Relaxed surfaces of Sc2O3 (Ia-3)

Miller indices refer to the conventional cell with roughly a = 9.8 Å. A slab's termination, or an adsorbate's site, needn't be the most stable one. Unless it was free, the lattice is the bulk crystal's, which may come from another functional.

A (100) slab (72 O and 48 Sc atoms), relaxed in r2SCAN:
120
Lattice="9.8356 0 0 0 9.8356 0 0 0 31.9911" pbc="T T F"
O 0.969 1.218 7.626
Sc 7.782 5.074 8.766
Sc 1.876 9.771 8.766
Sc 0.123 2.244 9.031
Sc 4.86 7.416 9.241
O 6.086 5.684 9.406
O 3.641 9.003 9.412
O 8.591 0.955 9.779
O 8.394 3.611 9.788
O 1.285 3.846 9.778
O 8.78 6.282 9.767
O 0.944 8.446 9.841
O 5.541 1.775 10.017
O 1.395 1.204 10.269
O 3.695 6.333 10.322
O 6.117 8.398 10.282
Sc 4.886 0.172 10.933
Sc 7.266 2.07 10.899
Sc 0.078 4.938 11.002
Sc 4.997 4.971 11.14
Sc 7.423 7.101 11.128
Sc 2.387 7.726 11.114
Sc 9.723 9.792 11.094
Sc 2.289 2.786 11.189
O 6.384 3.677 12.026
O 1.382 6.182 11.998
O 3.464 1.307 12.065
O 8.39 8.53 12.078
O 3.632 3.976 12.282
O 5.884 6.301 12.326
O 3.93 8.475 12.336
O 6.194 0.929 12.449
O 8.888 1.377 12.426
O 0.887 3.546 12.407
O 8.567 5.844 12.448
O 1.247 8.847 12.536
Sc 4.942 2.43 13.135
Sc 9.819 7.367 13.227
Sc 2.106 4.927 13.544
Sc 7.063 4.909 13.548
Sc 2.8 9.824 13.524
Sc 7.702 0.043 13.551
Sc 4.906 7.422 13.844
Sc 9.8 2.431 13.914
O 1.284 0.948 14.609
O 8.544 3.979 14.632
O 3.639 5.837 14.565
O 6.194 8.9 14.605
O 3.993 1.397 14.697
O 5.849 3.522 14.7
O 0.955 6.292 14.694
O 8.882 8.442 14.721
O 6.299 6.216 15.031
O 3.542 8.53 15.046
O 8.424 1.296 15.1
O 1.41 3.639 15.055
Sc 0 0 15.996
Sc 4.918 0 15.996
Sc 2.477 2.106 15.989
Sc 7.352 2.818 16.007
Sc 0 4.918 15.996
Sc 4.918 4.918 15.996
Sc 2.484 7.018 15.984
Sc 7.358 7.729 16.002
O 6.293 1.306 16.945
O 8.425 6.197 16.936
O 1.412 8.54 16.891
O 3.537 3.62 16.96
O 0.954 1.394 17.27
O 8.881 3.544 17.297
O 3.987 6.313 17.291
O 5.843 8.439 17.294
O 3.641 0.936 17.386
O 6.197 3.999 17.426
O 1.292 5.857 17.359
O 8.552 8.887 17.382
Sc 4.93 2.413 18.147
Sc 0.036 7.405 18.077
Sc 2.773 4.926 18.443
Sc 7.73 4.908 18.447
Sc 2.134 9.793 18.44
Sc 7.036 0.012 18.467
Sc 0.016 2.468 18.764
Sc 4.893 7.405 18.856
O 8.588 0.989 19.455
O 1.269 3.991 19.543
O 3.641 8.906 19.542
O 8.948 6.289 19.584
O 0.948 8.458 19.565
O 5.906 1.36 19.655
O 3.951 3.535 19.665
O 6.204 5.859 19.709
O 1.445 1.306 19.913
O 6.371 8.528 19.926
O 8.454 3.653 19.993
O 3.451 6.158 19.965
Sc 7.547 7.049 20.802
Sc 0.113 0.044 20.897
Sc 7.449 2.109 20.877
Sc 2.412 2.735 20.863
Sc 4.839 4.864 20.851
Sc 9.757 4.898 20.989
Sc 2.569 7.766 21.092
Sc 4.949 9.664 21.059
O 3.718 1.437 21.709
O 6.141 3.502 21.669
O 8.441 8.631 21.723
O 4.295 8.061 21.974
O 8.891 1.39 22.15
O 1.056 3.554 22.224
O 8.551 5.99 22.213
O 1.442 6.225 22.204
O 1.245 8.881 22.212
O 6.195 0.833 22.579
O 3.749 4.152 22.585
Sc 4.976 2.42 22.75
Sc 9.713 7.592 22.96
Sc 7.959 0.065 23.225
Sc 2.054 4.761 23.226
O 8.866 8.618 24.365

A (100) slab with Sc2O2 beyond the crystal's formula (68 O and 46 Sc atoms, net moment 2 μB), relaxed in r2SCAN:
114
Lattice="9.8356 0 0 0 9.8356 0 0 0 29.6534" pbc="T T F"
Sc 7.032 4.93 7.658
Sc 0.146 2.457 8
Sc 4.92 7.467 7.974
O 8.747 4.267 8.27
O 1.271 0.94 8.504
O 6.047 3.626 8.571
O 3.624 5.97 8.595
O 6.312 8.809 8.586
O 4.191 1.64 8.813
O 6.264 6.22 8.937
O 8.63 1.512 9.051
O 1.298 3.546 9.106
O 3.706 8.541 9.055
Sc 4.974 0.164 9.727
Sc 2.607 2.056 9.784
Sc 4.801 4.795 9.799
Sc 7.309 2.757 9.922
Sc 0.107 0.199 9.953
Sc 0.006 4.78 9.995
Sc 2.726 7.111 10.007
Sc 7.184 7.743 10.034
O 8.452 6.204 10.788
O 1.404 8.569 10.811
O 6.384 1.296 10.906
O 3.497 3.638 10.89
O 1.321 5.9 11.124
O 8.55 8.894 11.106
O 8.87 3.525 11.188
O 3.658 0.927 11.341
O 0.954 1.398 11.251
O 6.179 3.978 11.282
O 4.059 6.276 11.252
O 5.856 8.442 11.293
Sc 0.013 7.398 11.93
Sc 4.901 2.445 12.02
Sc 2.142 0.018 12.361
Sc 7.028 0.006 12.377
Sc 2.82 4.903 12.358
Sc 7.698 4.922 12.352
Sc 0.007 2.453 12.738
Sc 4.927 7.378 12.779
O 8.558 0.919 13.428
O 1.278 4.006 13.421
O 6.217 5.852 13.449
O 5.87 1.384 13.541
O 3.969 3.529 13.542
O 8.907 6.312 13.498
O 0.93 8.44 13.511
O 3.625 8.883 13.455
O 1.382 1.304 13.899
O 8.442 3.628 13.869
O 3.514 6.202 13.903
O 6.322 8.543 13.925
Sc 0 0 14.827
Sc 4.918 0 14.827
Sc 7.385 2.105 14.831
Sc 2.445 2.821 14.83
Sc 0 4.918 14.827
Sc 4.918 4.918 14.827
Sc 7.39 7.014 14.824
Sc 2.451 7.73 14.822
O 3.513 1.292 15.728
O 6.321 3.634 15.75
O 1.393 6.208 15.784
O 8.454 8.531 15.754
O 8.905 1.395 16.143
O 5.866 6.307 16.111
O 3.966 8.451 16.112
O 6.211 0.953 16.198
O 0.928 3.524 16.155
O 3.619 3.984 16.205
O 8.558 5.83 16.233
O 1.278 8.917 16.225
Sc 4.909 2.457 16.874
Sc 9.829 7.383 16.916
Sc 2.138 4.914 17.302
Sc 7.016 4.933 17.296
Sc 2.808 9.83 17.276
Sc 7.694 9.818 17.292
Sc 4.935 7.39 17.634
Sc 9.823 2.438 17.724
O 6.178 8.909 18.313
O 3.98 1.393 18.361
O 5.777 3.56 18.401
O 3.657 5.857 18.371
O 8.881 8.438 18.402
O 1.286 0.941 18.547
O 8.514 3.936 18.529
O 0.966 6.311 18.466
O 3.452 8.54 18.748
O 8.431 1.267 18.843
O 6.339 6.197 18.763
O 1.383 3.632 18.865
Sc 2.651 2.093 19.62
Sc 7.11 2.724 19.646
Sc 9.83 5.055 19.658
Sc 2.527 7.079 19.731
Sc 9.729 9.637 19.7
Sc 5.035 5.041 19.854
Sc 7.229 7.779 19.87
Sc 4.861 9.671 19.926
O 8.538 6.289 20.548
O 6.129 1.294 20.598
O 1.206 8.323 20.603
O 3.572 3.616 20.717
O 5.645 8.196 20.841
O 3.523 1.026 21.067
O 6.212 3.865 21.059
O 3.788 6.21 21.083
O 8.564 8.895 21.149
O 1.088 5.569 21.384
Sc 4.916 2.369 21.679
Sc 9.69 7.378 21.653
Sc 2.803 4.906 21.995

A (100) slab with Sc2O beyond the crystal's formula (118 O and 80 Sc atoms), relaxed in r2SCAN:
198
Lattice="9.8356 0 0 0 19.6712 0 0 0 27.0733" pbc="T T F"
O 0.819 11.082 7.648
O 0.777 1.148 7.664
O 4.106 15.972 7.669
O 3.825 1.175 7.813
O 1.306 6.203 7.761
O 8.184 8.369 7.783
O 3.808 11.091 7.796
O 6.715 13.234 7.807
O 1.085 15.988 7.813
O 8.004 18.142 7.824
O 6.83 3.191 7.865
Sc 4.988 2.574 8.378
Sc 9.794 7.431 8.417
Sc 5.033 12.393 8.446
Sc 9.706 17.32 8.445
Sc 2.295 10.157 8.521
Sc 2.284 0.29 8.569
Sc 2.57 5.075 8.602
Sc 2.617 15.078 8.559
Sc 7.509 4.727 8.727
Sc 7.267 9.723 8.709
Sc 7.165 19.57 8.742
Sc 7.538 14.637 8.764
Sc 0.07 2.251 9.006
Sc 0.129 12.155 9.023
Sc 4.795 17.058 9.038
Sc 4.876 7.288 9.112
O 1.261 3.925 9.638
O 6.156 5.766 9.741
O 8.827 6.206 9.702
O 0.977 8.535 9.736
O 3.669 8.87 9.662
O 1.283 13.803 9.686
O 3.624 18.702 9.697
O 8.557 0.831 9.772
O 5.898 1.343 9.798
O 3.945 3.57 9.8
O 8.601 10.713 9.756
O 5.96 11.167 9.763
O 3.959 13.46 9.76
O 6.16 15.61 9.777
O 8.802 16.101 9.784
O 0.955 18.368 9.762
O 6.324 8.49 10.037
O 8.463 3.568 10.112
O 3.494 6.22 10.092
O 8.468 13.427 10.087
O 6.273 18.341 10.092
O 1.413 1.307 10.235
O 1.449 11.156 10.227
O 3.471 16.072 10.248
Sc 9.832 4.881 11.022
Sc 2.446 7.777 11.026
Sc 4.919 9.844 11.023
Sc 0.011 14.752 11.035
Sc 4.895 19.666 11.03
Sc 7.366 2.082 11.085
Sc 2.474 2.832 11.078
Sc 4.863 4.888 11.127
Sc 7.393 6.992 11.064
Sc 0.063 9.831 11.115
Sc 7.4 11.934 11.086
Sc 2.479 12.711 11.061
Sc 4.857 14.75 11.146
Sc 7.35 16.856 11.099
Sc 2.431 17.622 11.076
Sc 0.037 19.653 11.146
O 3.533 1.291 12.021
O 6.296 3.618 11.999
O 1.39 6.206 11.956
O 8.454 8.526 11.981
O 3.567 11.133 11.988
O 6.309 13.456 12.012
O 1.358 16.052 12.021
O 8.432 18.37 12.027
O 3.998 8.455 12.34
O 8.892 1.39 12.393
O 0.928 3.543 12.355
O 8.55 5.836 12.419
O 5.87 6.317 12.362
O 6.226 10.756 12.445
O 8.909 11.226 12.38
O 0.925 13.386 12.373
O 5.841 16.156 12.407
O 3.977 18.294 12.392
O 6.207 0.919 12.476
O 3.617 3.967 12.502
O 1.315 8.871 12.472
O 3.614 13.8 12.516
O 8.526 15.678 12.463
O 1.286 18.714 12.514
Sc 4.923 2.43 13.19
Sc 0.012 7.346 13.16
Sc 4.928 12.266 13.183
Sc 9.816 17.181 13.201
Sc 7.726 0.004 13.549
Sc 2.078 4.923 13.523
Sc 7.027 4.914 13.525
Sc 2.855 9.831 13.523
Sc 7.741 9.829 13.527
Sc 7.013 14.76 13.546
Sc 2.063 14.758 13.55
Sc 2.84 19.666 13.55
Sc 9.831 2.488 13.883
Sc 4.938 7.408 13.873
Sc 9.826 12.323 13.89
Sc 4.906 17.243 13.913
O 1.3 0.951 14.571
O 8.546 3.998 14.597
O 3.632 5.875 14.559
O 6.228 8.911 14.611
O 1.304 10.789 14.558
O 8.527 13.833 14.629
O 3.603 15.718 14.601
O 3.99 1.374 14.718
O 5.862 3.528 14.68
O 0.941 6.295 14.681
O 8.912 8.433 14.667
O 3.992 11.203 14.7
O 5.844 13.363 14.694
O 0.92 16.134 14.733
O 8.883 18.272 14.711
O 6.203 18.753 14.654
O 6.322 6.219 15.046
O 8.457 1.3 15.074
O 1.385 3.626 15.052
O 3.559 8.537 15.052
O 8.445 11.133 15.061
O 1.351 13.456 15.086
O 6.299 16.063 15.093
O 3.528 18.383 15.117
Sc 0.055 0.03 15.946
Sc 4.881 4.936 15.928
Sc 0.06 9.839 15.928
Sc 2.443 2.086 15.995
Sc 7.388 2.836 15.988
Sc 0.023 4.923 16.043
Sc 2.487 6.967 15.997
Sc 7.403 7.733 15.974
Sc 4.907 9.837 16.039
Sc 2.439 11.878 16.013
Sc 7.354 12.655 15.988
Sc 4.855 14.758 15.958
Sc 2.472 16.812 16.048
Sc 7.36 17.597 16.009
Sc 4.921 0.037 16.052
Sc -0.001 14.745 16.05
O 3.504 3.61 16.838
O 1.447 8.517 16.825
O 3.469 13.433 16.846
O 6.291 1.35 16.961
O 8.48 6.248 16.981
O 6.285 11.162 16.986
O 8.43 16.099 17.037
O 1.424 18.369 16.981
O 0.973 1.348 17.273
O 8.855 3.575 17.275
O 6.196 4.087 17.302
O 3.963 6.221 17.311
O 5.951 8.488 17.29
O 8.593 8.979 17.296
O 0.958 11.129 17.313
O 8.793 13.422 17.311
O 6.153 13.876 17.317
O 3.941 16.054 17.338
O 8.597 18.823 17.332
O 3.656 0.993 17.435
O 1.294 5.887 17.377
O 3.635 10.786 17.387
O 1.248 15.719 17.411
O 5.927 18.383 17.372
Sc 0.123 7.531 18.035
Sc 0.042 17.301 17.962
Sc 4.848 2.667 18.067
Sc 4.789 12.434 18.05
Sc 7.245 0.191 18.346
Sc 7.588 5.019 18.332
Sc 7.215 9.952 18.309
Sc 7.487 14.866 18.365
Sc 2.634 4.628 18.504
Sc 2.301 9.511 18.514
Sc 2.348 19.514 18.471
Sc 5.047 7.269 18.628
Sc 9.72 12.196 18.627
Sc 2.623 14.432 18.553
Sc 9.765 2.344 18.695
Sc 4.96 17.158 18.656
O 7.923 1.726 19.208
O 6.749 6.447 19.249
O 1.093 3.743 19.26
O 3.833 8.601 19.26
O 8.038 11.355 19.266
O 1.11 13.498 19.277
O 6.569 16.22 19.291
O 3.612 18.386 19.312
O 4.14 3.77 19.409
O 0.812 8.617 19.404
O 4.099 13.507 19.426

A (100) slab with O10 beyond the crystal's formula (76 O and 44 Sc atoms), relaxed in r2SCAN:
120
Lattice="9.8356 0 0 0 9.8356 0 0 0 31.9911" pbc="T T F"
O 0.587 2.211 6.978
O 9.248 2.707 6.978
Sc 0 2.459 9.132
Sc 4.918 7.377 9.218
O 8.473 1.021 9.733
O 1.362 3.897 9.733
O 6.278 5.944 9.721
O 3.558 8.809 9.721
O 5.354 1.955 10.01
O 4.482 2.963 10.01
O 9.402 6.871 10.008
O 0.434 7.882 10.008
O 1.225 1.289 10.25
O 8.61 3.628 10.25
O 3.706 6.227 10.269
O 6.129 8.527 10.269
Sc 9.686 0.053 11.035
Sc 0.149 4.865 11.035
Sc 5.075 4.957 11.044
Sc 4.76 9.796 11.044
Sc 7.458 2.187 11.057
Sc 2.377 2.731 11.057
Sc 7.312 7.09 11.071
Sc 2.523 7.663 11.071
O 3.46 1.266 12.076
O 6.376 3.652 12.076
O 1.457 6.186 12.073
O 8.379 8.567 12.073
O 6.17 0.956 12.358
O 8.866 1.403 12.395
O 0.97 3.515 12.395
O 3.666 3.962 12.358
O 8.58 5.873 12.362
O 5.889 6.317 12.394
O 3.947 8.436 12.394
O 1.255 8.88 12.362
Sc 4.918 2.459 13.159
Sc 0 7.377 13.159
Sc 7.69 0.014 13.524
Sc 2.145 4.903 13.524
Sc 7.064 4.931 13.531
Sc 2.772 9.823 13.531
Sc 0 2.459 13.9
Sc 4.918 7.377 13.899
O 1.275 0.923 14.598
O 8.56 3.995 14.598
O 3.643 5.84 14.596
O 6.193 8.913 14.596
O 3.976 1.389 14.704
O 5.86 3.529 14.704
O 0.942 6.306 14.703
O 8.894 8.447 14.703
O 8.439 1.301 15.064
O 1.396 3.616 15.064
O 6.313 6.219 15.064
O 3.523 8.534 15.064
Sc 0 0 15.996
Sc 4.918 0 15.996
Sc 2.458 2.099 15.997
Sc 7.378 2.819 15.997
Sc 0 4.918 15.996
Sc 4.918 4.918 15.996
Sc 2.458 7.017 15.994
Sc 7.378 7.736 15.994
O 6.313 1.302 16.927
O 3.523 3.616 16.927
O 8.439 6.219 16.927
O 1.396 8.534 16.927
O 0.942 1.388 17.288
O 8.894 3.53 17.288
O 3.976 6.307 17.287
O 5.86 8.447 17.287
O 3.643 0.922 17.395
O 6.193 3.996 17.395
O 1.275 5.841 17.393
O 8.56 8.913 17.393
Sc 4.918 2.459 18.092
Sc 0 7.377 18.091
Sc 7.064 0.013 18.46
Sc 2.772 4.905 18.46
Sc 7.69 4.932 18.467
Sc 2.145 9.821 18.467
Sc 0 2.459 18.832
Sc 4.918 7.377 18.832
O 8.58 0.955 19.629
O 5.889 1.399 19.597
O 3.947 3.519 19.597
O 1.255 3.962 19.629
O 6.17 5.873 19.633
O 8.866 6.321 19.596
O 0.97 8.433 19.596
O 3.666 8.88 19.633
O 1.457 1.269 19.918
O 8.379 3.649 19.918
O 3.46 6.184 19.915
O 6.376 8.57 19.915
Sc 5.075 0.039 20.947
Sc 7.312 2.173 20.921
Sc 2.523 2.745 20.921
Sc 4.76 4.879 20.947
Sc 7.458 7.105 20.934
Sc 2.377 7.648 20.934
Sc 9.686 4.971 20.956
Sc 0.149 9.783 20.956
O 3.706 1.309 21.722
O 6.129 3.609 21.722
O 1.225 6.207 21.741
O 8.61 8.546 21.741
O 9.402 1.953 21.983
O 0.434 2.965 21.983
O 5.354 6.873 21.981
O 4.482 7.88 21.981
O 6.278 1.027 22.27
O 3.558 3.891 22.27
O 8.473 5.939 22.258
O 1.362 8.815 22.258
Sc 4.918 2.459 22.773
Sc 0 7.377 22.859
O 0.587 7.129 25.013
O 9.248 7.625 25.013

A (100) slab with O10 beyond the crystal's formula (76 O and 44 Sc atoms, net moment 0.5 μB), relaxed in r2SCAN:
120
Lattice="9.8356 0 0 0 9.8356 0 0 0 31.9911" pbc="T T F"
O 0.449 2.034 6.807
O 9.387 2.883 6.807
Sc 0 2.459 9.199
Sc 4.918 7.377 9.233
O 8.473 1.022 9.729
O 1.363 3.896 9.729
O 6.28 5.94 9.723
O 3.556 8.813 9.723
O 5.349 1.957 9.946
O 4.487 2.961 9.946
O 9.405 6.875 9.946
O 0.431 7.879 9.946
O 1.22 1.303 10.263
O 8.616 3.614 10.263
O 3.703 6.227 10.273
O 6.133 8.526 10.273
Sc 9.684 0.049 11.05
Sc 0.152 4.869 11.05
Sc 7.448 2.17 11.073
Sc 2.388 2.748 11.073
Sc 5.071 4.961 11.054
Sc 7.312 7.083 11.077
Sc 2.524 7.67 11.077
Sc 4.765 9.792 11.054
O 3.463 1.268 12.067
O 6.372 3.65 12.067
O 1.453 6.187 12.066
O 8.382 8.566 12.066
O 6.175 0.958 12.356
O 8.869 1.401 12.395
O 0.967 3.517 12.395
O 3.66 3.959 12.356
O 8.577 5.875 12.358
O 5.885 6.317 12.394
O 3.95 8.436 12.394
O 1.258 8.878 12.358
Sc 4.918 2.459 13.162
Sc 0 7.377 13.162
Sc 7.685 0.013 13.528
Sc 2.15 4.905 13.528
Sc 7.069 4.93 13.53
Sc 2.767 9.823 13.53
Sc 0 2.459 13.907
Sc 4.918 7.377 13.906
O 1.275 0.925 14.6
O 8.561 3.992 14.6
O 3.643 5.843 14.599
O 6.192 8.91 14.599
O 3.975 1.388 14.703
O 5.861 3.53 14.703
O 0.943 6.306 14.702
O 8.892 8.448 14.702
O 8.438 1.3 15.062
O 1.398 3.618 15.062
O 6.315 6.218 15.061
O 3.52 8.536 15.061
Sc 0 0 15.996
Sc 4.918 0 15.996
Sc 2.459 2.098 15.996
Sc 7.377 2.819 15.996
Sc 0 4.918 15.996
Sc 4.918 4.918 15.996
Sc 2.459 7.016 15.995
Sc 7.377 7.737 15.995
O 6.315 1.3 16.93
O 3.52 3.618 16.93
O 8.438 6.217 16.929
O 1.398 8.536 16.929
O 0.943 1.388 17.289
O 8.892 3.53 17.289
O 3.975 6.306 17.288
O 5.861 8.448 17.288
O 3.643 0.925 17.392
O 6.192 3.993 17.392
O 1.275 5.843 17.391
O 8.561 8.91 17.391
Sc 4.918 2.459 18.085
Sc 0 7.377 18.084
Sc 7.069 0.012 18.461
Sc 2.767 4.905 18.461
Sc 7.685 4.93 18.463
Sc 2.15 9.823 18.463
Sc 0 2.459 18.829
Sc 4.918 7.377 18.829
O 8.577 0.958 19.633
O 5.885 1.399 19.597
O 3.95 3.519 19.597
O 1.258 3.96 19.633
O 6.175 5.876 19.635
O 8.869 6.318 19.596
O 0.967 8.435 19.596
O 3.66 8.877 19.635
O 1.453 1.269 19.925
O 8.382 3.648 19.925
O 3.463 6.186 19.924
O 6.372 8.567 19.924
Sc 5.071 0.043 20.937
Sc 7.312 2.165 20.914
Sc 2.524 2.752 20.914
Sc 4.765 4.875 20.937
Sc 9.684 4.967 20.941
Sc 7.448 7.087 20.918
Sc 2.388 7.666 20.918
Sc 0.152 9.787 20.941
O 3.703 1.309 21.718
O 6.133 3.609 21.718
O 1.22 6.221 21.728
O 8.616 8.532 21.728
O 9.405 1.957 22.045
O 0.431 2.961 22.045
O 5.349 6.875 22.045
O 4.487 7.879 22.045
O 6.28 1.022 22.269
O 3.556 3.895 22.269
O 8.473 5.94 22.262
O 1.363 8.813 22.262
Sc 4.918 2.459 22.758
Sc 0 7.377 22.792
O 0.449 6.952 25.184
O 9.387 7.801 25.184

A (100) slab with Sc6O beyond the crystal's formula (70 O and 52 Sc atoms), relaxed in r2SCAN:
122
Lattice="9.8356 0 0 0 9.8356 0 0 0 29.6534" pbc="T T F"
Sc 2.047 5.203 7.524
Sc 2.846 0.069 7.61
Sc 7.769 9.505 7.558
Sc 7.079 5.015 7.692
Sc 0.056 2.472 7.922
Sc 4.919 7.389 7.851
O 1.245 0.845 8.497
O 8.642 4.057 8.476
O 3.644 5.798 8.478
O 6.179 8.963 8.52
O 3.889 1.336 8.638
O 6 3.653 8.6
O 8.392 1.25 8.691
O 1.013 6.304 8.687
O 1.448 3.632 8.83
O 6.212 6.232 9.045
O 3.554 8.545 8.956
Sc 7.364 2.787 9.84
Sc 4.921 0.062 9.906
Sc 2.488 2.125 9.902
Sc 4.905 4.844 9.886
Sc 0.036 4.955 9.921
Sc 2.465 7.047 9.938
Sc 9.828 9.834 9.945
Sc 7.339 7.712 9.969
O 6.349 1.298 10.837
O 8.455 6.2 10.838
O 1.384 8.563 10.844
O 3.5 3.621 10.866
O 0.931 1.41 11.182
O 8.895 3.515 11.169
O 3.977 6.301 11.197
O 5.83 8.481 11.218
O 3.633 0.963 11.324
O 6.205 3.951 11.296
O 1.295 5.874 11.338
O 8.544 8.881 11.294
Sc 4.927 2.465 12.036
Sc 9.834 7.376 12.029
Sc 2.111 0.017 12.376
Sc 2.817 4.926 12.38
Sc 7.724 4.899 12.35
Sc 7.019 9.834 12.374
Sc 9.831 2.467 12.712
Sc 4.914 7.375 12.714
O 8.549 0.936 13.432
O 1.29 3.98 13.44
O 6.208 5.852 13.425
O 3.623 8.899 13.437
O 5.861 1.388 13.537
O 3.982 3.528 13.545
O 8.894 6.304 13.531
O 0.94 8.449 13.536
O 1.391 1.295 13.884
O 8.442 3.627 13.879
O 3.526 6.211 13.896
O 6.308 8.543 13.893
Sc 0 0 14.827
Sc 4.918 0 14.827
Sc 7.38 2.103 14.826
Sc 2.458 2.817 14.833
Sc 0 4.918 14.827
Sc 4.918 4.918 14.827
Sc 7.378 7.018 14.82
Sc 2.455 7.732 14.827
O 3.527 1.293 15.76
O 6.309 3.624 15.758
O 1.394 6.209 15.775
O 8.445 8.541 15.769
O 8.895 1.387 16.117
O 0.942 3.531 16.122
O 5.853 6.308 16.109
O 3.974 8.447 16.117
O 6.213 0.937 16.216
O 3.628 3.984 16.228
O 8.546 5.855 16.213
O 1.287 8.9 16.221
Sc 4.921 2.461 16.94
Sc 0.005 7.369 16.941
Sc 2.816 0.001 17.28
Sc 2.111 4.937 17.303
Sc 7.018 4.91 17.273
Sc 7.724 9.819 17.278
Sc 0.001 2.46 17.624
Sc 4.908 7.371 17.618
O 8.54 3.961 18.316
O 6.202 8.873 18.33
O 1.292 0.955 18.359
O 4.006 1.355 18.435
O 3.631 5.885 18.357
O 5.859 3.535 18.456
O 0.94 6.32 18.485
O 8.904 8.426 18.471
O 8.451 1.272 18.81
O 1.38 3.636 18.816
O 6.336 6.215 18.788
O 3.487 8.537 18.816
Sc 0.008 0.001 19.709
Sc 2.496 2.124 19.684
Sc 7.37 2.788 19.715
Sc 9.8 4.88 19.733
Sc 4.914 9.774 19.748
Sc 4.931 4.992 19.768
Sc 2.472 7.049 19.813
Sc 7.348 7.711 19.751
O 3.624 3.604 20.608
O 6.282 1.291 20.697
O 8.388 6.204 20.823
O 8.823 3.532 20.966
O 5.947 8.5 21.015
O 1.444 8.585 20.963
O 3.656 0.872 21.134
O 3.835 6.183 21.054
O 6.191 4.038 21.175
O 1.193 5.778 21.177
O 8.59 8.991 21.157
Sc 9.779 7.363 21.732
Sc 4.916 2.447 21.803
Sc 2.757 4.821 21.962
Sc 6.99 9.767 22.044
Sc 2.066 0.33 22.095
Sc 7.788 4.632 22.129

A (100) slab with Sc4O beyond the crystal's formula (70 O and 50 Sc atoms), relaxed in r2SCAN:
120
Lattice="9.8356 0 0 0 9.8356 0 0 0 29.6534" pbc="T T F"
Sc 2.855 0.091 7.571
Sc 6.945 4.729 7.591
Sc 2.061 5.137 7.567
Sc 4.943 7.382 7.844
Sc 0.023 2.459 7.928
O 1.267 0.838 8.473
O 8.585 4.049 8.46
O 3.641 5.793 8.53
O 3.908 1.324 8.604
O 6.171 8.776 8.6
O 5.926 3.524 8.659
O 0.99 6.312 8.652
O 1.396 3.618 8.867
O 6.304 6.142 8.868
O 3.511 8.528 8.879
O 8.592 1.384 9.06
Sc 4.981 0.037 9.824
Sc 2.532 2.116 9.888
Sc 7.387 2.765 9.915
Sc 4.924 4.854 9.916
Sc 9.824 4.976 9.905
Sc 2.455 7.055 9.929
Sc 0.014 0.125 9.976
Sc 7.202 7.683 9.959
O 8.417 6.208 10.83
O 6.325 1.283 10.859
O 3.511 3.623 10.852
O 1.395 8.571 10.857
O 0.969 1.423 11.187
O 8.914 3.55 11.195
O 3.979 6.305 11.2
O 5.814 8.463 11.244
O 8.517 8.88 11.162
O 3.641 0.946 11.292
O 6.202 3.956 11.334
O 1.277 5.88 11.318
Sc 4.92 2.444 12.033
Sc 9.82 7.394 11.996
Sc 2.133 0.009 12.372
Sc 2.809 4.928 12.372
Sc 7.726 4.913 12.363
Sc 7.018 9.829 12.361
Sc 0.005 2.481 12.721
Sc 4.905 7.37 12.736
O 8.557 0.925 13.411
O 1.291 3.987 13.441
O 6.205 5.856 13.44
O 3.622 8.898 13.447
O 5.866 1.384 13.538
O 3.976 3.528 13.536
O 8.894 6.314 13.525
O 0.929 8.449 13.533
O 1.393 1.295 13.88
O 8.452 3.622 13.886
O 3.515 6.209 13.898
O 6.312 8.545 13.896
Sc 0 0 14.827
Sc 4.918 0 14.827
Sc 7.389 2.099 14.822
Sc 2.46 2.815 14.83
Sc 0 4.918 14.827
Sc 4.918 4.918 14.827
Sc 7.376 7.02 14.824
Sc 2.447 7.736 14.831
O 3.523 1.291 15.758
O 6.321 3.627 15.755
O 1.384 6.214 15.768
O 8.443 8.54 15.773
O 8.906 1.387 16.12
O 0.941 3.522 16.128
O 5.859 6.308 16.117
O 3.969 8.452 16.115
O 6.214 0.938 16.206
O 3.63 3.98 16.213
O 8.545 5.849 16.212
O 1.279 8.91 16.243
Sc 4.931 2.465 16.917
Sc 9.83 7.355 16.932
Sc 2.818 0.007 17.293
Sc 2.109 4.923 17.291
Sc 7.026 4.908 17.281
Sc 7.703 9.826 17.281
Sc 4.916 7.392 17.621
Sc 0.016 2.442 17.658
O 8.559 3.956 18.336
O 3.633 5.879 18.319
O 4.022 1.373 18.41
O 6.195 8.889 18.361
O 1.318 0.955 18.491
O 5.856 3.531 18.453
O 0.922 6.286 18.459
O 8.867 8.413 18.466
O 8.44 1.265 18.796
O 1.418 3.627 18.823
O 6.325 6.213 18.801
O 3.51 8.553 18.794
Sc 2.634 2.152 19.694
Sc 7.38 2.781 19.725
Sc 0.012 4.859 19.748
Sc 4.912 4.982 19.737
Sc 2.449 7.07 19.738
Sc 9.822 9.711 19.677
Sc 7.304 7.72 19.765
Sc 4.854 9.799 19.829
O 1.244 8.452 20.593
O 6.325 1.307 20.774
O 3.532 3.694 20.785
O 8.44 6.218 20.786
O 8.845 3.523 21.001
O 3.91 6.312 20.994
O 5.928 8.512 21.05
O 3.665 1.06 21.053
O 6.195 4.042 21.123
O 1.251 5.787 21.194
O 8.568 8.998 21.18
Sc 9.813 7.377 21.725
Sc 4.892 2.454 21.809
Sc 7.774 4.699 22.086
Sc 2.891 5.106 22.062
Sc 6.98 9.745 22.083
